Relaxed structures from a DFT study of these cases:
- pseudomorphic Pb on bare ZrN(100)
- Pb (Fm-3m)

They can include metastable forms and reference structures, such as a clean host or a free molecule. Learned potentials proposed many of the starting structures, and made any amorphous part.

Whole layers (N8PbZr8), relaxed in r2SCAN+rVV10 with the first 4 atoms held:
17
Lattice="2.693 -1.7953 0 1.7953 2.693 0 0 0 38.1" pbc="T T F"
Zr 0 0 2
N 2.244 0.449 2
N 0 0 4.289
Zr 2.244 0.449 4.289
Zr 0 0 6.59
N 2.244 0.449 6.581
N 0 0 8.86
Zr 2.244 0.449 8.873
Zr 0 0 11.145
N 2.244 0.449 11.182
N 0 0 13.408
Zr 2.244 0.449 13.472
Zr 0 0 15.72
N 2.244 0.449 15.828
N 0 0 17.965
Zr 2.244 0.449 18.053
Pb 2.244 0.449 21.301

Whole layers (N8PbZr8), relaxed in r2SCAN+rVV10 with the first 4 atoms held:
17
Lattice="2.693 -1.7953 0 1.7953 2.693 0 0 0 38.1" pbc="T T F"
Zr 0 0 2
N 2.244 0.449 2
N 0 0 4.289
Zr 2.244 0.449 4.289
Zr 0 0 6.582
N 2.244 0.449 6.587
N 0 0 8.848
Zr 2.244 0.449 8.883
Zr 0 0 11.138
N 2.244 0.449 11.182
N 0 0 13.418
Zr 2.244 0.449 13.458
Zr 0 0 15.73
N 2.244 0.449 15.797
N 0 0 17.968
Zr 2.244 0.449 18.038
Pb 1.347 -0.898 21.095

Whole layers (N8PbZr8), relaxed in PBEsol with the first 4 atoms held:
17
Lattice="2.693 -1.7953 0 1.7953 2.693 0 0 0 38.1" pbc="T T F"
Zr 0 0 2
N 2.244 0.449 2
N 0 0 4.289
Zr 2.244 0.449 4.289
Zr 0 0 6.566
N 2.244 0.449 6.561
N 0 0 8.82
Zr 2.244 0.449 8.839
Zr 0 0 11.092
N 2.244 0.449 11.117
N 0 0 13.353
Zr 2.244 0.449 13.384
Zr 0 0 15.629
N 2.244 0.449 15.692
N 0 0 17.876
Zr 2.244 0.449 17.911
Pb 0 0 20.539

Whole layers (N8PbZr8), relaxed in rev-vdW-DF2 with the first 4 atoms held:
17
Lattice="2.693 -1.7953 0 1.7953 2.693 0 0 0 38.1" pbc="T T F"
Zr 0 0 2
N 2.244 0.449 2
N 0 0 4.289
Zr 2.244 0.449 4.289
Zr 0 0 6.589
N 2.244 0.449 6.585
N 0 0 8.861
Zr 2.244 0.449 8.881
Zr 0 0 11.151
N 2.244 0.449 11.18
N 0 0 13.431
Zr 2.244 0.449 13.466
Zr 0 0 15.729
N 2.244 0.449 15.803
N 0 0 17.981
Zr 2.244 0.449 18.051
Pb 0 0 20.762

Whole layers (N8PbZr8), relaxed in RPBE with the first 4 atoms held:
17
Lattice="2.693 -1.7953 0 1.7953 2.693 0 0 0 38.1" pbc="T T F"
Zr 0 0 2
N 2.244 0.449 2
N 0 0 4.289
Zr 2.244 0.449 4.289
Zr 0 0 6.621
N 2.244 0.449 6.619
N 0 0 8.917
Zr 2.244 0.449 8.944
Zr 0 0 11.234
N 2.244 0.449 11.274
N 0 0 13.543
Zr 2.244 0.449 13.587
Zr 0 0 15.878
N 2.244 0.449 15.955
N 0 0 18.15
Zr 2.244 0.449 18.231
Pb 0 0 21.096

Whole layers (N8PbZr8), relaxed in r2SCAN+rVV10 with the first 4 atoms held:
17
Lattice="2.693 -1.7953 0 1.7953 2.693 0 0 0 38.1" pbc="T T F"
Zr 0 0 2
N 2.244 0.449 2
N 0 0 4.289
Zr 2.244 0.449 4.289
Zr 0 0 6.59
N 2.244 0.449 6.582
N 0 0 8.862
Zr 2.244 0.449 8.876
Zr 0 0 11.15
N 2.244 0.449 11.176
N 0 0 13.424
Zr 2.244 0.449 13.463
Zr 0 0 15.723
N 2.244 0.449 15.815
N 0 0 17.951
Zr 2.244 0.449 18.081
Pb 0 0 20.733

Whole layers (N8Pb2Zr8), relaxed in r2SCAN+rVV10 with the first 4 atoms held:
18
Lattice="2.693 -1.7953 0 1.7953 2.693 0 0 0 38.1" pbc="T T F"
Zr 0 0 2
N 2.244 0.449 2
N 0 0 4.289
Zr 2.244 0.449 4.289
Zr 0 0 6.589
N 2.244 0.449 6.583
N 0 0 8.857
Zr 2.244 0.449 8.878
Zr 0 0 11.144
N 2.244 0.449 11.182
N 0 0 13.414
Zr 2.244 0.449 13.468
Zr 0 0 15.715
N 2.244 0.449 15.813
N 0 0 17.962
Zr 2.244 0.449 18.02
Pb 0 0 20.97
Pb 2.244 0.449 23.654

Whole layers (N8Pb2Zr8), relaxed in r2SCAN+rVV10 with the first 4 atoms held:
18
Lattice="2.693 -1.7953 0 1.7953 2.693 0 0 0 38.1" pbc="T T F"
Zr 0 0 2
N 2.244 0.449 2
N 0 0 4.289
Zr 2.244 0.449 4.289
Zr 0.001 0.001 6.584
N 2.245 0.45 6.587
N 0.002 0.002 8.848
Zr 2.246 0.451 8.885
Zr 0.002 0.004 11.136
N 2.247 0.452 11.186
N 0.003 0.005 13.413
Zr 2.247 0.453 13.465
Zr 0.004 0.006 15.72
N 2.248 0.455 15.792
N 0.003 0.005 17.984
Zr 2.249 0.456 17.992
Pb 1.434 -0.766 21.092
Pb 0.984 1.477 23.591

Whole layers (N8Pb2Zr8), relaxed in r2SCAN+rVV10 with the first 4 atoms held:
18
Lattice="2.693 -1.7953 0 1.7953 2.693 0 0 0 38.1" pbc="T T F"
Zr 0 0 2
N 2.244 0.449 2
N 0 0 4.289
Zr 2.244 0.449 4.289
N 2.244 0.448 6.586
Zr 1.795 2.692 6.587
Zr 2.243 0.448 8.883
N 1.795 2.692 8.852
Zr 1.794 2.691 11.139
N 2.243 0.447 11.186
N 1.794 2.691 13.414
Zr 2.243 0.446 13.469
Zr 1.793 2.69 15.72
N 2.242 0.446 15.792
Zr 2.242 0.446 17.989
N 1.793 2.689 17.999
Pb 2.22 0.413 21.225
Pb 1.771 2.657 23.589

Whole layers (N8Pb2Zr8), relaxed in PBEsol with the first 4 atoms held:
18
Lattice="2.693 -1.7953 0 1.7953 2.693 0 0 0 38.1" pbc="T T F"
Zr 0 0 2
N 2.244 0.449 2
N 0 0 4.289
Zr 2.244 0.449 4.289
Zr 0 0 6.564
N 2.244 0.449 6.562
N 0 0 8.815
Zr 2.245 0.449 8.842
Zr 0.001 0.001 11.085
N 2.245 0.449 11.122
N 0.001 0.001 13.347
Zr 2.245 0.45 13.386
Zr 0.001 0.001 15.631
N 2.245 0.45 15.685
N 0.002 0.002 17.898
Zr 2.245 0.45 17.866
Pb 2.295 0.494 21.11
Pb 0.048 0.042 23.475

Whole layers (N8Pb2Zr8), relaxed in rev-vdW-DF2 with the first 4 atoms held:
18
Lattice="2.693 -1.7953 0 1.7953 2.693 0 0 0 38.1" pbc="T T F"
Zr 0 0 2
N 2.244 0.449 2
N 0 0 4.289
Zr 2.244 0.449 4.289
N 2.244 0.448 6.587
Zr 1.795 2.693 6.586
Zr 2.244 0.448 8.885
N 1.795 2.692 8.855
Zr 1.795 2.692 11.144
N 2.244 0.448 11.185
N 1.794 2.691 13.424
Zr 2.243 0.447 13.468
Zr 1.794 2.691 15.727
N 2.243 0.447 15.79
Zr 2.243 0.447 17.988
N 1.794 2.69 18.016
Pb 2.215 0.398 21.265
Pb 1.764 2.64 23.754

Whole layers (N8Pb2Zr8), relaxed in RPBE with the first 4 atoms held:
18
Lattice="2.693 -1.7953 0 1.7953 2.693 0 0 0 38.1" pbc="T T F"
Zr 0 0 2
N 2.244 0.449 2
N 0 0 4.289
Zr 2.244 0.449 4.289
Zr 0 0 6.618
N 2.244 0.449 6.621
N 0 0 8.91
Zr 2.244 0.449 8.948
Zr 0 0 11.227
N 2.244 0.449 11.278
N 0 0 13.536
Zr 2.244 0.449 13.587
Zr 2.693 -1.795 15.872
N 2.244 0.45 15.943
N 0.001 0.001 18.178
Zr 2.243 0.45 18.17
Pb 2.331 0.4 21.505
Pb 0.973 1.29 24.366

Whole layers (N8Pb2Zr8), relaxed in r2SCAN+rVV10 with the first 4 atoms held:
18
Lattice="2.693 -1.7953 0 1.7953 2.693 0 0 0 38.1" pbc="T T F"
Zr 0 0 2
N 2.244 0.449 2
N 0 0 4.289
Zr 2.244 0.449 4.289
N 2.243 0.448 6.584
Zr 4.487 0.897 6.587
Zr 2.242 0.448 8.88
N 4.486 0.897 8.853
Zr 4.485 0.896 11.139
N 2.241 0.447 11.182
N 4.484 0.896 13.413
Zr 2.24 0.446 13.467
Zr 4.483 0.895 15.718
N 2.239 0.446 15.801
Zr 2.237 0.449 18.016
N 4.483 0.893 17.982
Pb 2.273 0.309 21.182
Pb 0.914 1.213 23.916

Whole layers (N8Pb2Zr8), relaxed in PBEsol with the first 4 atoms held:
18
Lattice="2.693 -1.7953 0 1.7953 2.693 0 0 0 38.1" pbc="T T F"
Zr 0 0 2
N 2.244 0.449 2
N 0 0 4.289
Zr 2.244 0.449 4.289
Zr 0 0 6.563
N 2.244 0.449 6.563
Zr 2.244 0.448 8.843
N 1.795 2.692 8.812
N 2.244 0.448 11.122
Zr 1.795 2.692 11.082
N 1.795 2.692 13.346
Zr 2.244 0.447 13.383
Zr 1.795 2.691 15.63
N 2.244 0.447 15.685
Zr 2.244 0.447 17.869
N 1.795 2.691 17.887
Pb 0.891 1.316 20.951
Pb 3.133 1.761 23.431

Whole layers (N8Pb2Zr8), relaxed in rev-vdW-DF2 with the first 4 atoms held:
18
Lattice="2.693 -1.7953 0 1.7953 2.693 0 0 0 38.1" pbc="T T F"
Zr 0 0 2
N 2.244 0.449 2
N 0 0 4.289
Zr 2.244 0.449 4.289
Zr 0 0 6.585
N 2.244 0.449 6.587
N 0 0 8.855
Zr 2.244 0.449 8.883
Zr 0 0 11.145
N 2.244 0.448 11.181
N 1.796 2.692 13.426
Zr 2.244 0.448 13.46
Zr 1.796 2.692 15.73
N 2.244 0.448 15.798
Zr 2.245 0.448 18.021
N 1.795 2.692 17.979
Pb 0.912 1.333 21.055
Pb 2.261 0.435 23.906

Whole layers (N8Pb2Zr8), relaxed in RPBE with the first 4 atoms held:
18
Lattice="2.693 -1.7953 0 1.7953 2.693 0 0 0 38.1" pbc="T T F"
Zr 0 0 2
N 2.244 0.449 2
N 0 0 4.289
Zr 2.244 0.449 4.289
Zr 0 0 6.618
N 2.244 0.449 6.621
Zr 2.244 0.448 8.948
N 1.795 2.692 8.91
Zr 1.795 2.692 11.227
N 2.244 0.448 11.278
N 1.795 2.692 13.535
Zr 2.244 0.448 13.587
N 2.244 0.447 15.943
Zr 1.795 2.692 15.872
Zr 2.243 0.448 18.17
N 1.795 2.691 18.178
Pb 2.347 0.439 21.506
Pb 0.931 1.238 24.366

Whole layers (N8Pb3Zr8), relaxed in r2SCAN+rVV10 with the first 4 atoms held:
19
Lattice="2.693 -1.7953 0 1.7953 2.693 0 0 0 38.1" pbc="T T F"
Zr 0 0 2
N 2.244 0.449 2
N 0 0 4.289
Zr 2.244 0.449 4.289
N 2.244 0.448 6.582
Zr 1.795 2.692 6.589
Zr 2.243 0.447 8.875
N 1.795 2.692 8.86
Zr 1.794 2.691 11.148
N 2.243 0.447 11.176
N 1.794 2.69 13.42
Zr 2.243 0.446 13.462
Zr 1.793 2.689 15.723
N 2.242 0.445 15.816
N 1.793 2.69 17.945
Zr 2.241 0.444 18.066
Pb 1.773 2.659 20.848
Pb 2.231 0.428 23.757
Pb 1.767 2.65 26.413

Whole layers (N8Pb3Zr8), relaxed in r2SCAN+rVV10 with the first 4 atoms held:
19
Lattice="2.693 -1.7953 0 1.7953 2.693 0 0 0 38.1" pbc="T T F"
Zr 0 0 2
N 2.244 0.449 2
N 0 0 4.289
Zr 2.244 0.449 4.289
Zr 0.001 0 6.585
N 2.245 0.448 6.585
N 0.001 -0.001 8.852
Zr 2.245 0.448 8.88
Zr 0.001 0 11.14
N 2.245 0.449 11.182
N 0.001 0.001 13.416
Zr 2.246 0.449 13.462
Zr 2.693 -1.788 15.728
N 2.246 0.451 15.806
Zr 2.243 0.466 18.042
N 1.8 2.683 17.961
Pb 2.498 -0.64 21.097
Pb 2.167 1.029 23.968
Pb 2.521 -0.768 26.723

Whole layers (N8Pb3Zr8), relaxed in PBEsol with the first 4 atoms held:
19
Lattice="2.693 -1.7953 0 1.7953 2.693 0 0 0 38.1" pbc="T T F"
Zr 0 0 2
N 2.244 0.449 2
N 0 0 4.289
Zr 2.244 0.449 4.289
Zr 0.001 -0.001 6.565
N 2.245 0.448 6.561
N 0.002 -0.001 8.818
Zr 2.246 0.448 8.839
Zr 0.002 -0.002 11.09
N 2.246 0.447 11.117
N 0.003 -0.002 13.351
Zr 2.247 0.447 13.381
Zr 0.004 -0.003 15.631
N 2.248 0.446 15.699
N 0.004 -0.003 17.862
Zr 2.249 0.445 17.911
Pb 1.815 2.678 20.721
Pb 2.266 0.433 23.558
Pb 1.822 2.674 26.177

Whole layers (N8Pb3Zr8), relaxed in rev-vdW-DF2 with the first 4 atoms held:
19
Lattice="2.693 -1.7953 0 1.7953 2.693 0 0 0 38.1" pbc="T T F"
Zr 0 0 2
N 2.244 0.449 2
N 0 0 4.289
Zr 2.244 0.449 4.289
N 2.243 0.449 6.587
Zr 4.487 0.898 6.585
Zr 2.242 0.449 8.883
N 4.486 0.898 8.855
Zr 4.485 0.898 11.146
N 2.241 0.449 11.182
N 4.484 0.898 13.428
Zr 2.24 0.449 13.461
Zr 4.479 0.902 15.735
N 2.237 0.451 15.798
Zr 2.233 0.454 18.033
N 1.796 2.69 17.98
Pb 2.024 -1.341 21.017
Pb 1.863 0.713 23.906
Pb 2.086 -1.379 26.66

Whole layers (N8Pb3Zr8), relaxed in RPBE with the first 4 atoms held:
19
Lattice="2.693 -1.7953 0 1.7953 2.693 0 0 0 38.1" pbc="T T F"
Zr 0 0 2
N 2.244 0.449 2
N 0 0 4.289
Zr 2.244 0.449 4.289
N 2.244 0.449 6.622
Zr 1.795 2.693 6.616
Zr 2.244 0.448 8.948
N 1.795 2.693 8.909
Zr 1.795 2.692 11.228
N 2.243 0.448 11.276
N 4.487 0.897 13.539
Zr 2.243 0.448 13.583
N 2.24 0.45 15.944
Zr 4.483 0.899 15.881
Zr 2.238 0.451 18.194
N 1.797 2.69 18.16
Pb 3.638 1.442 21.372
Pb 1.724 0.77 24.38
Pb 3.724 1.377 27.225

Whole layers (N8Pb3Zr8), relaxed in r2SCAN+rVV10 with the first 4 atoms held:
19
Lattice="2.693 -1.7953 0 1.7953 2.693 0 0 0 38.1" pbc="T T F"
Zr 0 0 2
N 2.244 0.449 2
N 0 0 4.289
Zr 2.244 0.449 4.289
Zr 2.693 -1.794 6.589
N 2.244 0.45 6.582
N 2.693 -1.793 8.86
Zr 2.244 0.451 8.875
Zr 2.693 -1.792 11.148
N 2.244 0.452 11.176
N 2.693 -1.791 13.42
Zr 2.244 0.454 13.462
Zr 2.693 -1.788 15.723
N 2.244 0.456 15.816
N 2.693 -1.789 17.945
Zr 2.244 0.457 18.066
Pb 2.696 -1.749 20.849
Pb 2.245 0.484 23.757
Pb 2.693 -1.733 26.414

Whole layers (N8Pb3Zr8), relaxed in r2SCAN+rVV10 with the first 4 atoms held:
19
Lattice="2.693 -1.7953 0 1.7953 2.693 0 0 0 38.1" pbc="T T F"
Zr 0 0 2
N 2.244 0.449 2
N 0 0 4.289
Zr 2.244 0.449 4.289
N 2.243 0.448 6.586
Zr 1.794 2.692 6.585
Zr 2.242 0.447 8.881
N 4.486 0.896 8.852
Zr 4.486 0.895 11.142
N 2.241 0.446 11.18
N 4.484 0.895 13.42
Zr 2.24 0.446 13.459
Zr 4.478 0.897 15.73
N 2.236 0.447 15.804
Zr 2.229 0.449 18.049
N 1.794 2.686 17.954
Pb 3.636 1.406 21.011
Pb 1.879 0.626 23.879
Pb 3.747 1.32 26.621

Whole layers (N8Pb3Zr8), relaxed in r2SCAN+rVV10 with the first 4 atoms held:
19
Lattice="2.693 -1.7953 0 1.7953 2.693 0 0 0 38.1" pbc="T T F"
Zr 0 0 2
N 2.244 0.449 2
N 0 0 4.289
Zr 2.244 0.449 4.289
Zr 0.001 0 6.585
N 2.245 0.449 6.586
N 0.002 0 8.853
Zr 2.246 0.449 8.881
Zr 0.003 0 11.142
N 2.247 0.449 11.18
N 0.004 0.001 13.419
Zr 2.248 0.45 13.459
Zr 2.692 -1.79 15.73
N 2.245 0.453 15.804
N 0.009 -0.002 17.954
Zr 2.241 0.457 18.049
Pb 1.902 -1.226 21.008
Pb 1.946 0.69 23.878
Pb 2.022 -1.302 26.619
